Relaxed structures from a DFT study of Sc on W's site in free-standing monolayer 2H-WSe2

They can include metastable forms and reference structures, such as a clean host or a free molecule. Learned potentials proposed many of the starting structures, and made any amorphous part.

A slab (ScSe72W35, net moment 3 μB), relaxed in HSE06:
108
Lattice="19.7233 0 0 -9.8616 17.0809 0 0 0 19" pbc="T T F"
Se 6.579 1.899 7.838
Se 9.862 1.9 7.836
Se 13.144 1.899 7.838
Se 0 2.019 7.825
Se 4.934 4.748 7.838
Se 8.219 4.745 7.839
Se 11.504 4.745 7.839
Se 14.789 4.748 7.838
Se -1.655 4.807 7.819
Se 1.655 4.807 7.819
Se -3.291 7.605 7.836
Se 0 7.612 7.838
Se 3.292 7.605 7.836
Se 6.577 7.59 7.836
Se 9.862 7.59 7.839
Se 13.147 7.59 7.836
Se -4.921 10.427 7.836
Se -1.639 10.44 7.833
Se 1.64 10.44 7.833
Se 4.921 10.427 7.835
Se 8.217 10.433 7.838
Se 11.507 10.433 7.838
Se -6.525 13.244 7.819
Se 6.526 13.244 7.819
Se -3.269 13.274 7.838
Se 0 13.28 7.833
Se 3.269 13.274 7.838
Se -8.111 16.07 7.824
Se -4.871 16.11 7.818
Se -1.629 16.128 7.835
Se 1.629 16.128 7.835
Se 4.872 16.11 7.819
Se 8.113 16.071 7.825
Se 3.276 1.891 7.865
Se 16.447 1.891 7.865
Se 9.862 13.298 7.865
Sc 0.001 -0.001 9.5
W 9.862 0.003 9.5
W 8.221 2.846 9.5
W 11.502 2.846 9.5
W 4.939 2.851 9.5
W 14.785 2.851 9.5
W -1.653 2.957 9.5
W 1.653 2.957 9.5
W -3.294 5.716 9.5
W 0 5.719 9.5
W 3.294 5.715 9.5
W 6.575 5.696 9.5
W 9.862 5.693 9.5
W 13.148 5.697 9.5
W 4.933 8.539 9.5
W 8.216 8.538 9.5
W 11.508 8.538 9.5
W 14.79 8.539 9.5
W -1.646 8.552 9.5
W 1.647 8.552 9.5
W -6.559 11.37 9.5
W -3.278 11.378 9.5
W 0 11.387 9.5
W 3.278 11.378 9.5
W 6.559 11.37 9.5
W 9.862 11.378 9.5
W -8.126 14.17 9.5
W -4.908 14.221 9.5
W -1.631 14.23 9.5
W 1.632 14.23 9.5
W 4.908 14.221 9.5
W 8.127 14.17 9.5
W -6.473 17.033 9.5
W 6.474 17.033 9.5
W -3.264 17.075 9.5
W 3.265 17.075 9.5
Se 3.276 1.891 11.136
Se 16.447 1.891 11.135
Se 9.862 13.298 11.136
Se 6.58 1.899 11.162
Se 9.862 1.9 11.164
Se 13.144 1.899 11.162
Se 0 2.019 11.175
Se 4.934 4.748 11.162
Se 8.219 4.745 11.161
Se 11.504 4.745 11.161
Se 14.789 4.748 11.162
Se -1.655 4.807 11.182
Se 1.655 4.807 11.181
Se -3.292 7.606 11.164
Se 0 7.613 11.162
Se 3.292 7.605 11.165
Se 6.577 7.59 11.164
Se 9.862 7.59 11.161
Se 13.147 7.59 11.164
Se -4.92 10.427 11.164
Se -1.639 10.44 11.166
Se 1.64 10.44 11.166
Se 4.921 10.427 11.165
Se 8.217 10.433 11.162
Se 11.507 10.433 11.162
Se -6.525 13.244 11.181
Se 6.526 13.244 11.181
Se -3.268 13.274 11.162
Se 0 13.28 11.166
Se 3.269 13.274 11.162
Se -8.112 16.071 11.176
Se -4.871 16.11 11.181
Se -1.629 16.128 11.164
Se 1.629 16.128 11.164
Se 4.872 16.11 11.181
Se 8.113 16.07 11.175

A slab (ScSe72W35, net moment 1 μB), relaxed in HSE06:
108
Lattice="19.7233 0 0 -9.8616 17.0809 0 0 0 19" pbc="T T F"
Se 6.58 1.898 7.838
Se 9.862 1.899 7.837
Se 13.144 1.898 7.838
Se 0.001 2.029 7.828
Se 4.935 4.747 7.839
Se 8.22 4.745 7.839
Se 11.504 4.745 7.839
Se 14.789 4.747 7.839
Se -1.655 4.81 7.819
Se 1.656 4.811 7.819
Se -3.292 7.606 7.835
Se 0 7.614 7.837
Se 3.293 7.607 7.835
Se 6.577 7.59 7.836
Se 9.862 7.589 7.839
Se 13.147 7.59 7.836
Se -4.919 10.426 7.835
Se -1.639 10.44 7.834
Se 1.64 10.44 7.834
Se 4.92 10.426 7.835
Se 8.217 10.432 7.839
Se 11.507 10.432 7.839
Se -6.525 13.243 7.824
Se 6.526 13.243 7.824
Se -3.267 13.273 7.837
Se 0 13.279 7.834
Se 3.268 13.273 7.837
Se -8.109 16.07 7.831
Se -4.867 16.109 7.82
Se -1.628 16.127 7.835
Se 1.628 16.127 7.835
Se 4.868 16.11 7.821
Se 8.11 16.07 7.831
Se 3.275 1.892 7.864
Se 16.449 1.892 7.865
Se 9.863 13.295 7.861
Sc 0.001 0.007 9.501
W 9.862 0.001 9.5
W 4.939 2.849 9.5
W 8.221 2.846 9.5
W 11.503 2.846 9.5
W 14.786 2.848 9.5
W -1.657 2.961 9.5
W 1.657 2.962 9.5
W -3.294 5.718 9.5
W 0 5.722 9.5
W 3.295 5.718 9.5
W 6.576 5.696 9.5
W 9.862 5.693 9.5
W 13.148 5.696 9.5
W 4.934 8.539 9.5
W 8.217 8.537 9.5
W 11.507 8.537 9.5
W 14.79 8.539 9.5
W -1.646 8.553 9.5
W 1.647 8.553 9.5
W -6.557 11.366 9.5
W -3.278 11.378 9.5
W 0.001 11.386 9.5
W 3.279 11.378 9.5
W 6.558 11.365 9.5
W 9.862 11.38 9.501
W -8.135 14.169 9.501
W -4.903 14.219 9.5
W -1.631 14.229 9.5
W 1.632 14.229 9.5
W 4.904 14.219 9.501
W 8.136 14.169 9.501
W -6.474 17.031 9.5
W 6.476 17.032 9.501
W -3.261 17.076 9.5
W 3.261 17.076 9.501
Se 3.275 1.892 11.136
Se 16.449 1.893 11.136
Se 9.862 13.294 11.141
Se 6.58 1.898 11.163
Se 9.862 1.899 11.164
Se 13.144 1.898 11.163
Se 0.001 2.03 11.172
Se 4.935 4.747 11.161
Se 8.22 4.745 11.161
Se 11.504 4.745 11.161
Se 14.789 4.747 11.161
Se -1.655 4.811 11.181
Se 1.656 4.811 11.181
Se -3.292 7.607 11.165
Se 0 7.614 11.163
Se 3.293 7.606 11.165
Se 6.577 7.59 11.164
Se 9.862 7.589 11.162
Se 13.147 7.59 11.164
Se -4.919 10.426 11.166
Se -1.639 10.44 11.167
Se 1.64 10.44 11.167
Se 4.92 10.426 11.166
Se 8.217 10.432 11.162
Se 11.507 10.432 11.162
Se -6.525 13.242 11.177
Se 6.526 13.242 11.177
Se -3.267 13.273 11.164
Se 0 13.279 11.167
Se 3.268 13.273 11.164
Se -8.109 16.07 11.17
Se -4.867 16.11 11.18
Se -1.628 16.127 11.165
Se 1.628 16.127 11.166
Se 4.868 16.109 11.18
Se 8.11 16.07 11.17

A slab (ScSe72W35, charge -1, net moment 2 μB), relaxed in r2SCAN+rVV10:
108
Lattice="19.7951 0 0 -9.8975 17.143 0 0 0 19" pbc="T T F"
Se 6.599 1.902 7.835
Se 9.898 1.903 7.834
Se 13.196 1.902 7.834
Se 0.001 2.023 7.828
Se -1.659 4.825 7.815
Se 1.66 4.826 7.815
Se 4.948 4.759 7.836
Se 8.248 4.759 7.837
Se 11.548 4.759 7.837
Se 14.847 4.76 7.836
Se -3.304 7.634 7.832
Se 0 7.642 7.834
Se 3.304 7.634 7.833
Se 6.599 7.616 7.835
Se 9.898 7.614 7.834
Se 13.196 7.616 7.835
Se -4.94 10.468 7.829
Se -1.646 10.479 7.831
Se 1.647 10.479 7.831
Se 4.941 10.468 7.829
Se 8.245 10.468 7.837
Se 11.55 10.468 7.837
Se -6.576 13.306 7.837
Se -3.285 13.32 7.832
Se 0 13.327 7.83
Se 3.286 13.32 7.832
Se 6.577 13.305 7.837
Se 9.898 13.321 7.832
Se -8.153 16.14 7.817
Se 8.155 16.14 7.817
Se -4.892 16.167 7.818
Se -1.637 16.183 7.833
Se 1.637 16.183 7.833
Se 4.894 16.168 7.819
Se 3.279 1.89 7.865
Se 16.515 1.891 7.864
W 4.952 2.853 9.5
W 8.249 2.852 9.5
W 11.546 2.852 9.5
W 14.844 2.853 9.5
W -1.656 2.969 9.5
W 1.654 2.971 9.5
W -3.304 5.738 9.5
W 0.001 5.744 9.5
W 3.304 5.738 9.5
W 6.596 5.713 9.5
W 9.898 5.711 9.5
W 13.199 5.713 9.5
W -4.95 8.574 9.5
W -1.652 8.584 9.5
W 1.652 8.584 9.5
W 4.95 8.574 9.5
W 8.249 8.563 9.5
W 11.547 8.563 9.5
W -6.579 11.407 9.5
W -3.293 11.42 9.5
W 0 11.428 9.5
W 3.294 11.42 9.5
W 6.58 11.406 9.5
W 9.897 11.423 9.5
W 8.234 14.233 9.5
W 11.561 14.231 9.5
W -4.921 14.275 9.5
W -1.64 14.276 9.5
W 1.641 14.276 9.499
W 4.922 14.275 9.499
W -6.517 17.078 9.5
W -3.277 17.136 9.5
W 0 17.14 9.5
W 3.277 17.136 9.499
W 6.519 17.08 9.5
Sc 9.899 17.122 9.5
Se 3.279 1.89 11.135
Se 16.515 1.891 11.135
Se 6.6 1.902 11.165
Se 9.898 1.903 11.165
Se 13.196 1.902 11.165
Se 0.001 2.023 11.172
Se -1.659 4.825 11.184
Se 1.66 4.826 11.185
Se 4.948 4.759 11.163
Se 8.248 4.759 11.163
Se 11.548 4.759 11.162
Se 14.847 4.759 11.163
Se -3.304 7.634 11.167
Se 0 7.642 11.165
Se 3.304 7.634 11.167
Se 6.599 7.616 11.165
Se 9.898 7.614 11.165
Se 13.196 7.616 11.165
Se -4.94 10.468 11.171
Se -1.646 10.479 11.168
Se 1.647 10.479 11.168
Se 4.941 10.469 11.171
Se 8.245 10.468 11.162
Se 11.55 10.468 11.162
Se -6.576 13.305 11.163
Se -3.285 13.32 11.167
Se 0 13.327 11.169
Se 3.286 13.32 11.167
Se 6.576 13.305 11.162
Se 9.898 13.321 11.168
Se -8.153 16.139 11.183
Se 8.154 16.14 11.183
Se -4.892 16.167 11.182
Se -1.636 16.183 11.166
Se 1.637 16.183 11.166
Se 4.894 16.168 11.18

A slab (ScSe72W35, charge -1), relaxed in r2SCAN+rVV10:
108
Lattice="19.7951 0 0 -9.8975 17.143 0 0 0 19" pbc="T T F"
Se 3.289 1.895 7.85
Se 6.602 1.903 7.836
Se 9.898 1.904 7.835
Se 13.195 1.903 7.837
Se 0 2.034 7.842
Se -1.665 4.824 7.828
Se 1.664 4.823 7.827
Se 4.951 4.762 7.835
Se 8.25 4.76 7.835
Se 11.547 4.76 7.836
Se 14.844 4.761 7.837
Se -3.303 7.634 7.83
Se 0 7.643 7.83
Se 3.303 7.635 7.828
Se 6.6 7.616 7.834
Se 9.898 7.616 7.835
Se 13.196 7.616 7.836
Se -4.935 10.463 7.83
Se -1.645 10.477 7.831
Se 1.645 10.477 7.83
Se 4.935 10.463 7.829
Se 8.247 10.471 7.836
Se 11.548 10.471 7.837
Se -6.551 13.287 7.829
Se -3.277 13.318 7.831
Se 0 13.326 7.831
Se 3.277 13.318 7.831
Se 6.551 13.287 7.829
Se -8.134 16.122 7.841
Se 8.134 16.122 7.843
Se -4.886 16.169 7.828
Se -1.633 16.182 7.83
Se 1.633 16.182 7.83
Se 4.885 16.169 7.829
Se 16.508 1.894 7.853
Se 9.898 13.343 7.851
W -1.661 2.945 9.5
W 1.663 2.943 9.499
W 4.947 2.854 9.498
W 8.25 2.856 9.499
W 11.546 2.856 9.5
W 14.849 2.853 9.501
W -3.312 5.744 9.5
W 3.312 5.745 9.498
W 6.6 5.713 9.498
W 9.898 5.712 9.5
W 13.196 5.713 9.5
W 0 5.753 9.499
W -4.947 8.57 9.5
W -1.651 8.582 9.5
W 1.651 8.582 9.499
W 4.947 8.57 9.499
W 8.248 8.567 9.499
W 11.547 8.567 9.5
W -6.576 11.4 9.5
W -3.288 11.419 9.5
W 0 11.426 9.5
W 3.289 11.419 9.5
W 6.576 11.4 9.5
W 9.898 11.429 9.5
W -8.178 14.228 9.5
W 8.179 14.228 9.5
W -4.913 14.263 9.5
W -1.638 14.278 9.5
W 1.638 14.278 9.5
W 4.913 14.263 9.501
Sc -9.897 17.14 9.5
W -6.515 17.107 9.499
W -3.265 17.135 9.499
W 0 17.139 9.5
W 3.265 17.135 9.501
W 6.514 17.105 9.501
Se 3.289 1.896 11.147
Se 16.509 1.895 11.148
Se 9.898 13.343 11.15
Se 6.601 1.904 11.162
Se 9.897 1.904 11.165
Se 13.194 1.904 11.164
Se 0.001 2.035 11.157
Se -1.664 4.824 11.171
Se 1.665 4.823 11.17
Se 4.951 4.762 11.161
Se 8.249 4.76 11.163
Se 11.546 4.76 11.164
Se 14.844 4.761 11.164
Se -3.302 7.634 11.17
Se 0.001 7.643 11.168
Se 3.303 7.634 11.169
Se 6.6 7.616 11.163
Se 9.897 7.616 11.164
Se 13.196 7.616 11.165
Se -4.935 10.463 11.17
Se -1.645 10.476 11.169
Se 1.645 10.476 11.168
Se 4.935 10.462 11.17
Se 8.247 10.471 11.163
Se 11.548 10.471 11.163
Se -6.551 13.287 11.171
Se -3.277 13.318 11.169
Se 0 13.326 11.169
Se 3.277 13.318 11.169
Se 6.551 13.286 11.171
Se -8.134 16.123 11.159
Se 8.134 16.122 11.159
Se -4.886 16.169 11.171
Se -1.633 16.183 11.17
Se 1.633 16.182 11.17
Se 4.885 16.168 11.173

A slab (ScSe72W35, charge -1, net moment 2 μB), relaxed in HSE06:
108
Lattice="19.7233 0 0 -9.8616 17.0809 0 0 0 19" pbc="T T F"
Se 6.576 1.897 7.838
Se 9.862 1.898 7.838
Se 13.147 1.897 7.838
Se 0 2.021 7.833
Se 4.93 4.745 7.84
Se 8.218 4.743 7.841
Se 11.506 4.743 7.841
Se 14.794 4.745 7.84
Se -1.653 4.813 7.818
Se 1.653 4.813 7.817
Se -3.292 7.609 7.836
Se 0 7.618 7.837
Se 3.292 7.609 7.836
Se 6.575 7.589 7.839
Se 9.862 7.587 7.838
Se 13.149 7.59 7.839
Se -4.923 10.433 7.833
Se -1.641 10.443 7.835
Se 1.641 10.443 7.835
Se 4.923 10.433 7.832
Se 8.215 10.43 7.841
Se 11.509 10.43 7.841
Se -6.554 13.26 7.841
Se -3.274 13.274 7.837
Se 0 13.281 7.834
Se 3.274 13.274 7.836
Se 6.555 13.26 7.841
Se 9.862 13.27 7.834
Se -8.12 16.08 7.817
Se -4.873 16.109 7.82
Se -1.631 16.126 7.837
Se 1.631 16.126 7.837
Se 4.874 16.109 7.82
Se 8.121 16.081 7.817
Se 3.268 1.884 7.871
Se 16.455 1.884 7.871
W 9.862 -0.001 9.5
W 4.935 2.846 9.5
W 8.219 2.843 9.5
W 11.504 2.844 9.5
W 14.788 2.846 9.5
W -1.65 2.967 9.5
W 1.649 2.968 9.5
W -3.292 5.72 9.5
W 0 5.728 9.5
W 3.292 5.72 9.5
W 6.572 5.694 9.5
W 9.862 5.692 9.5
W 13.151 5.694 9.5
W -4.932 8.545 9.5
W 4.932 8.545 9.5
W 8.219 8.533 9.5
W 11.505 8.533 9.5
W -1.646 8.555 9.5
W 1.646 8.555 9.5
W -6.555 11.367 9.5
W -3.282 11.38 9.5
W 0 11.389 9.5
W 3.282 11.38 9.5
W 6.555 11.367 9.5
W 9.862 11.38 9.5
W -4.904 14.226 9.5
W -1.635 14.226 9.5
W 1.635 14.226 9.5
W 4.904 14.226 9.5
W 8.208 14.178 9.5
W 11.515 14.177 9.5
W -6.488 17.015 9.5
W 6.489 17.016 9.5
W -3.265 17.075 9.5
W 3.265 17.075 9.5
Sc 9.862 17.052 9.5
Se 3.268 1.884 11.129
Se 16.455 1.884 11.129
Se 6.576 1.897 11.162
Se 9.862 1.897 11.162
Se 13.147 1.896 11.162
Se 0 2.021 11.167
Se 4.93 4.745 11.16
Se 8.218 4.743 11.159
Se 11.506 4.743 11.159
Se 14.793 4.745 11.16
Se -1.653 4.813 11.182
Se 1.653 4.813 11.183
Se -3.292 7.609 11.164
Se 0 7.618 11.163
Se 3.292 7.61 11.164
Se 6.575 7.59 11.161
Se 9.862 7.587 11.162
Se 13.149 7.59 11.161
Se -4.923 10.433 11.167
Se -1.641 10.443 11.165
Se 1.641 10.443 11.165
Se 4.923 10.433 11.167
Se 8.215 10.43 11.159
Se 11.509 10.43 11.159
Se -6.554 13.26 11.159
Se -3.274 13.274 11.164
Se 0 13.281 11.166
Se 3.274 13.274 11.163
Se 6.555 13.26 11.159
Se 9.862 13.27 11.166
Se -8.12 16.08 11.183
Se -4.873 16.109 11.18
Se -1.63 16.126 11.163
Se 1.631 16.126 11.163
Se 4.874 16.109 11.179
Se 8.12 16.08 11.182

A slab (ScSe72W35, charge -1), relaxed in HSE06:
108
Lattice="19.7233 0 0 -9.8616 17.0809 0 0 0 19" pbc="T T F"
Se 6.576 1.897 7.839
Se 9.862 1.898 7.838
Se 13.147 1.897 7.839
Se 0.001 2.021 7.838
Se 4.931 4.745 7.84
Se 8.218 4.744 7.84
Se 11.506 4.744 7.841
Se 14.793 4.745 7.84
Se -1.654 4.812 7.821
Se 1.654 4.813 7.82
Se -3.292 7.61 7.836
Se 0 7.618 7.837
Se 3.292 7.61 7.836
Se 6.575 7.59 7.839
Se 9.862 7.588 7.838
Se 13.149 7.589 7.839
Se -4.922 10.431 7.833
Se -1.64 10.443 7.835
Se 1.641 10.443 7.835
Se 4.922 10.432 7.833
Se 8.215 10.431 7.841
Se 11.508 10.431 7.842
Se -6.55 13.256 7.84
Se -3.273 13.273 7.836
Se 0 13.281 7.834
Se 3.273 13.273 7.837
Se 6.549 13.257 7.84
Se 9.861 13.274 7.837
Se -8.115 16.075 7.822
Se -4.871 16.108 7.822
Se -1.63 16.126 7.836
Se 1.63 16.126 7.837
Se 4.872 16.109 7.824
Se 8.115 16.076 7.824
Se 3.27 1.883 7.868
Se 16.453 1.884 7.869
W 9.862 -0.001 9.5
W 4.934 2.846 9.5
W 8.22 2.844 9.5
W 11.504 2.845 9.5
W 14.789 2.846 9.501
W -1.653 2.961 9.501
W 1.652 2.963 9.5
W -3.294 5.722 9.5
W 0.001 5.73 9.5
W 3.294 5.721 9.5
W 6.573 5.693 9.5
W 9.862 5.692 9.5
W 13.151 5.694 9.5
W -4.931 8.545 9.5
W 4.932 8.545 9.5
W 8.219 8.533 9.5
W 11.505 8.533 9.5
W -1.646 8.555 9.5
W 1.646 8.555 9.5
W -6.554 11.366 9.5
W -3.281 11.379 9.5
W 0 11.389 9.5
W 3.281 11.38 9.5
W 6.554 11.366 9.5
W 9.861 11.381 9.5
W -4.902 14.223 9.5
W -1.634 14.227 9.5
W 1.634 14.227 9.501
W 4.902 14.223 9.501
W 8.199 14.176 9.501
W 11.524 14.176 9.5
W -6.487 17.02 9.5
W 6.488 17.021 9.501
W -3.263 17.075 9.5
W 3.262 17.075 9.501
Sc 9.863 17.051 9.501
Se 3.27 1.883 11.131
Se 16.453 1.884 11.133
Se 6.576 1.897 11.161
Se 9.862 1.898 11.162
Se 13.147 1.897 11.162
Se 0.001 2.021 11.163
Se 4.931 4.745 11.16
Se 8.218 4.744 11.16
Se 11.506 4.744 11.16
Se 14.793 4.746 11.161
Se -1.654 4.813 11.18
Se 1.654 4.813 11.18
Se -3.292 7.61 11.165
Se 0 7.618 11.164
Se 3.292 7.61 11.164
Se 6.575 7.589 11.161
Se 9.862 7.588 11.162
Se 13.149 7.59 11.161
Se -4.922 10.431 11.168
Se -1.64 10.443 11.165
Se 1.641 10.443 11.165
Se 4.922 10.432 11.168
Se 8.215 10.431 11.159
Se 11.508 10.431 11.159
Se -6.55 13.256 11.161
Se -3.273 13.273 11.164
Se 0 13.281 11.166
Se 3.272 13.273 11.165
Se 6.55 13.256 11.161
Se 9.861 13.273 11.164
Se -8.114 16.075 11.179
Se -4.871 16.109 11.178
Se -1.63 16.126 11.164
Se 1.629 16.126 11.164
Se 4.871 16.109 11.178
Se 8.115 16.076 11.178

A slab (ScSe72W35, charge -2, net moment 1 μB), relaxed in r2SCAN+rVV10:
108
Lattice="19.7951 0 0 -9.8975 17.143 0 0 0 19" pbc="T T F"
Se 3.299 1.9 7.845
Se 6.602 1.903 7.838
Se 9.901 1.903 7.835
Se 13.202 1.901 7.836
Se 0.004 2.01 7.829
Se -1.655 4.819 7.821
Se 1.662 4.804 7.83
Se 4.95 4.764 7.837
Se 8.25 4.76 7.836
Se 11.551 4.759 7.837
Se 14.852 4.759 7.836
Se -3.299 7.634 7.832
Se 0.004 7.639 7.832
Se 3.302 7.632 7.83
Se 6.6 7.618 7.837
Se 9.9 7.617 7.836
Se 13.2 7.617 7.835
Se -4.938 10.471 7.83
Se -1.645 10.479 7.83
Se 1.646 10.478 7.831
Se 4.939 10.467 7.83
Se 8.247 10.474 7.837
Se 11.55 10.474 7.838
Se -6.57 13.307 7.83
Se -3.285 13.325 7.832
Se -0.001 13.328 7.83
Se 3.284 13.32 7.832
Se 6.568 13.301 7.83
Se 9.901 13.336 7.845
Se -8.155 16.137 7.805
Se 8.156 16.134 7.827
Se -4.912 16.178 7.83
Se -1.64 16.184 7.83
Se 1.637 16.183 7.832
Se 4.896 16.166 7.821
Se 16.523 1.889 7.863
W 1.675 2.92 9.5
W 4.95 2.857 9.5
W 8.253 2.856 9.499
W 11.551 2.852 9.499
W 14.853 2.853 9.499
W -1.64 2.953 9.5
W -3.301 5.739 9.499
W 0.001 5.747 9.499
W 3.306 5.742 9.5
W 6.601 5.714 9.499
W 9.9 5.713 9.499
W 13.203 5.713 9.499
W -4.945 8.575 9.499
W -1.646 8.584 9.499
W 1.653 8.582 9.499
W 4.946 8.573 9.499
W 8.249 8.569 9.499
W 11.551 8.567 9.499
W -6.577 11.413 9.499
W -3.289 11.423 9.499
W 0 11.429 9.499
W 3.291 11.42 9.499
W 6.577 11.408 9.499
W 9.898 11.427 9.499
W -8.206 14.236 9.5
W 8.206 14.233 9.5
W -4.925 14.272 9.499
W -1.64 14.28 9.499
W 1.64 14.277 9.499
W 4.921 14.269 9.499
Sc -9.865 17.122 9.5
W -6.535 17.131 9.5
W -3.275 17.132 9.499
W -0.001 17.138 9.499
W 3.277 17.133 9.499
W 6.521 17.086 9.5
Se 16.522 1.889 11.136
Se 3.299 1.9 11.155
Se 6.602 1.903 11.161
Se 9.901 1.903 11.163
Se 13.202 1.901 11.162
Se 0.003 2.011 11.171
Se -1.655 4.819 11.178
Se 1.662 4.804 11.169
Se 4.95 4.764 11.162
Se 8.251 4.76 11.163
Se 11.551 4.759 11.161
Se 14.852 4.759 11.162
Se -3.299 7.634 11.165
Se 0.004 7.639 11.166
Se 3.302 7.632 11.169
Se 6.6 7.618 11.162
Se 9.9 7.617 11.162
Se 13.2 7.617 11.163
Se -4.938 10.471 11.167
Se -1.645 10.479 11.167
Se 1.646 10.478 11.167
Se 4.938 10.467 11.169
Se 8.247 10.473 11.162
Se 11.551 10.473 11.161
Se -6.569 13.307 11.169
Se -3.285 13.325 11.165
Se -0.001 13.328 11.167
Se 3.283 13.32 11.166
Se 6.568 13.301 11.169
Se 9.901 13.336 11.155
Se -8.155 16.137 11.195
Se 8.156 16.134 11.173
Se -4.911 16.178 11.169
Se -1.639 16.184 11.168
Se 1.637 16.182 11.166
Se 4.896 16.166 11.178

A slab (ScSe72W35, charge -2, net moment 1 μB), relaxed in HSE06:
108
Lattice="19.7233 0 0 -9.8616 17.0809 0 0 0 19" pbc="T T F"
Se 3.292 1.897 7.845
Se 6.579 1.897 7.841
Se 9.864 1.896 7.839
Se 13.154 1.894 7.84
Se 0.002 2.006 7.827
Se 4.932 4.749 7.841
Se 8.22 4.744 7.839
Se 11.509 4.742 7.842
Se 14.798 4.742 7.84
Se -1.648 4.808 7.819
Se 1.655 4.783 7.835
Se -3.289 7.608 7.837
Se 0.003 7.613 7.836
Se 3.288 7.605 7.833
Se 6.575 7.591 7.84
Se 9.863 7.59 7.839
Se 13.151 7.59 7.839
Se -4.923 10.436 7.834
Se -1.642 10.443 7.835
Se 1.638 10.441 7.836
Se 4.92 10.43 7.833
Se 8.214 10.434 7.841
Se 11.508 10.435 7.842
Se -6.555 13.265 7.835
Se -3.279 13.28 7.837
Se -0.004 13.281 7.835
Se 3.27 13.272 7.836
Se 6.547 13.256 7.835
Se 9.865 13.282 7.845
Se -8.132 16.082 7.797
Se -4.903 16.125 7.835
Se -1.638 16.126 7.834
Se 1.628 16.125 7.838
Se 4.873 16.104 7.82
Se 8.125 16.076 7.828
Se 16.468 1.879 7.876
W 3.344 0 9.5
W 4.935 2.85 9.499
W 8.224 2.847 9.499
W 11.509 2.842 9.499
W 14.796 2.845 9.5
W 1.679 2.903 9.5
W -1.626 2.959 9.5
W -3.29 5.718 9.499
W -0.003 5.727 9.499
W 3.292 5.723 9.499
W 6.578 5.695 9.499
W 9.864 5.692 9.499
W 13.155 5.693 9.499
W -4.93 8.546 9.499
W 4.926 8.543 9.499
W 8.219 8.537 9.499
W 11.508 8.535 9.499
W -1.642 8.555 9.499
W 1.647 8.552 9.499
W -6.557 11.374 9.499
W -3.281 11.384 9.499
W -0.003 11.389 9.499
W 3.278 11.379 9.5
W 6.552 11.368 9.5
W 9.861 11.382 9.5
W -8.19 14.185 9.5
W -4.915 14.225 9.499
W -1.638 14.23 9.499
W 1.632 14.225 9.5
W 4.901 14.219 9.5
W 8.187 14.175 9.5
W 6.486 17.009 9.5
Sc -9.818 17.056 9.5
W -3.267 17.072 9.499
W -0.004 17.077 9.499
W 3.265 17.071 9.5
Se 16.468 1.88 11.124
Se 3.292 1.897 11.154
Se 6.579 1.897 11.157
Se 9.864 1.896 11.16
Se 13.154 1.894 11.159
Se 0.002 2.007 11.172
Se 4.932 4.75 11.158
Se 8.22 4.744 11.159
Se 11.509 4.742 11.157
Se 14.798 4.742 11.159
Se -1.648 4.809 11.18
Se 1.655 4.783 11.164
Se -3.289 7.608 11.161
Se 0.003 7.613 11.163
Se 3.288 7.605 11.165
Se 6.575 7.591 11.159
Se 9.863 7.59 11.159
Se 13.151 7.59 11.16
Se -4.923 10.436 11.164
Se -1.642 10.443 11.164
Se 1.638 10.441 11.163
Se 4.92 10.43 11.166
Se 8.214 10.434 11.158
Se 11.508 10.434 11.157
Se -6.554 13.264 11.164
Se -3.279 13.28 11.162
Se -0.004 13.281 11.164
Se 3.27 13.271 11.163
Se 6.547 13.256 11.165
Se 9.865 13.281 11.155
Se -8.131 16.082 11.203
Se -4.903 16.125 11.164
Se -1.638 16.126 11.164
Se 1.628 16.125 11.161
Se 4.873 16.104 11.18
Se 8.125 16.076 11.173
